Relaxed point defects in Hf5Ga3 (P63/mcm)

Each is one defect in a periodic cell, named by the atoms that it adds and removes. Nearby atoms may have rearranged, and its site needn't be the most stable one. Unless it was free, the lattice is the bulk crystal's, which may come from another functional.

One interstitial O atom (Ga6Hf10O, net moment 1.2 μB), relaxed in r2SCAN with the lattice free:
17
Lattice="0 0 -5.6501 -3.9681 -6.8729 0 -3.9681 6.8729 0" pbc="T T T"
Hf -3.966 -2.291 -5.595
O -7.934 0 -5.595
Hf -3.966 2.29 -5.595
Hf -4.915 -5.23 -4.202
Ga -6.363 -2.721 -4.165
Hf -6.037 0 -4.202
Ga -3.14 0 -4.165
Ga -6.363 2.72 -4.165
Hf -4.915 5.229 -4.202
Hf -3.966 -2.291 -2.77
Hf -3.966 2.29 -2.77
Ga -5.537 -4.153 -1.375
Ga -4.793 0 -1.375
Ga -5.537 4.152 -1.375
Hf -6.985 -1.644 -1.338
Hf -1.896 0 -1.338
Hf -6.985 1.643 -1.338
